Relaxed structures: Im-3m Nb(110) on P4/mmm MnPd(101)

7 cells of Nb(110) on 2 of MnPd(101), with [1-13] along [1-1-1]; the film is strained by +0.5% and −3.5% in the plane and +2.7% along its normal. The learned potential PET-MAD placed the film on the substrate, for up to three pairs of terminations. DFT then relaxed up to 6 Å on each side of the interface, with the rest of the substrate held and the rest of the film rigid, and the same atoms of each slab alone.

The interface (Mn24Nb35Pd24), relaxed in r2SCAN+rVV10:
83
Lattice="5.395 0 0 -0.5918 9.662 0 0 0 36" pbc="T T F"
Mn 0.313 0.194 6.524
Pd 3.011 0.194 6.524
Pd 1.514 2.61 6.524
Mn 4.211 2.61 6.524
Pd 0.017 5.025 6.524
Mn 2.715 5.025 6.524
Mn 1.218 7.44 6.524
Pd 3.915 7.44 6.524
Mn 1.81 1.121 8.754
Pd 4.507 1.121 8.754
Mn 0.313 3.537 8.754
Pd 3.011 3.537 8.754
Pd 1.514 5.952 8.754
Mn 4.211 5.952 8.754
Pd 0.017 8.368 8.754
Mn 2.715 8.368 8.754
Pd 0.609 2.049 10.984
Mn 3.307 2.049 10.984
Mn 1.81 4.464 10.984
Pd 4.507 4.464 10.984
Mn 0.313 6.88 10.984
Pd 3.011 6.88 10.984
Pd 1.514 9.295 10.984
Mn 4.211 9.295 10.984
Pd 3.598 0.544 13.22
Mn 0.904 0.565 13.2
Pd 2.097 2.979 13.222
Mn 4.792 2.967 13.222
Pd 0.587 5.373 13.225
Mn 3.297 5.388 13.216
Mn 1.822 7.785 13.198
Pd 4.516 7.799 13.21
Mn 2.419 1.503 15.439
Pd 5.101 1.459 15.442
Pd 2.054 6.279 15.427
Pd 0.664 8.743 15.391
Mn 0.874 3.87 15.504
Pd 3.594 3.913 15.457
Mn 4.765 6.332 15.474
Mn 3.338 8.684 15.459
Mn 0.801 7.323 17.62
Mn -0.509 9.538 17.614
Pd 2.864 0.073 17.656
Pd 1.235 2.278 17.735
Mn 4.028 2.485 17.695
Mn 2.31 4.731 17.689
Pd 3.389 7.143 17.736
Pd 5.071 4.92 17.752
Nb 5.223 0.845 20.142
Nb 2.835 2.174 20.148
Nb 0.522 3.556 20.094
Nb 1.208 6.261 20.136
Nb 4.247 7.729 20.116
Nb 1.66 9.025 20.095
Nb 3.574 4.928 20.154
Nb 3.8 0.093 22.489
Nb 1.408 1.486 22.488
Nb 4.406 2.851 22.504
Nb 2.044 4.252 22.508
Nb 5.047 5.613 22.492
Nb 2.671 7.011 22.498
Nb 0.246 8.381 22.476
Nb 5.334 0.791 24.843
Nb 2.937 2.172 24.843
Nb 0.541 3.552 24.843
Nb 3.539 4.932 24.843
Nb 1.142 6.312 24.843
Nb 4.141 7.693 24.843
Nb 1.744 9.073 24.843
Nb 3.832 0.103 27.242
Nb 1.435 1.484 27.242
Nb 4.433 2.864 27.242
Nb 2.037 4.244 27.242
Nb 5.035 5.624 27.242
Nb 2.638 7.005 27.242
Nb 0.242 8.385 27.242
Nb 5.326 0.79 29.517
Nb 2.929 2.171 29.517
Nb 0.532 3.551 29.517
Nb 3.531 4.931 29.517
Nb 1.134 6.311 29.517
Nb 4.133 7.692 29.517
Nb 1.736 9.072 29.517

The strained slab of Im-3m Nb(110) alone (Nb35), relaxed in r2SCAN+rVV10:
35
Lattice="5.395 0 0 -0.5918 9.662 0 0 0 22.4" pbc="T T F"
Nb 0.01 0.763 6.524
Nb 3.008 2.143 6.524
Nb 0.611 3.523 6.524
Nb 3.61 4.905 6.525
Nb 1.213 6.284 6.525
Nb 4.213 7.665 6.525
Nb 1.814 9.045 6.524
Nb 3.911 0.075 8.821
Nb 1.514 1.456 8.821
Nb 4.512 2.836 8.821
Nb 2.116 4.217 8.821
Nb -0.281 5.597 8.821
Nb 2.718 6.977 8.821
Nb 0.321 8.357 8.821
Nb 0.023 0.767 11.198
Nb 3.021 2.148 11.198
Nb 0.624 3.528 11.198
Nb 3.623 4.908 11.198
Nb 1.226 6.288 11.198
Nb 4.224 7.669 11.198
Nb 1.827 9.049 11.198
Nb 3.915 0.079 13.598
Nb 1.519 1.46 13.598
Nb 4.517 2.84 13.598
Nb 2.12 4.22 13.598
Nb -0.277 5.6 13.598
Nb 2.722 6.981 13.598
Nb 0.325 8.361 13.598
Nb 0.014 0.766 15.873
Nb 3.013 2.147 15.873
Nb 0.616 3.527 15.873
Nb 3.614 4.907 15.873
Nb 1.218 6.287 15.873
Nb 4.216 7.668 15.873
Nb 1.819 9.048 15.873
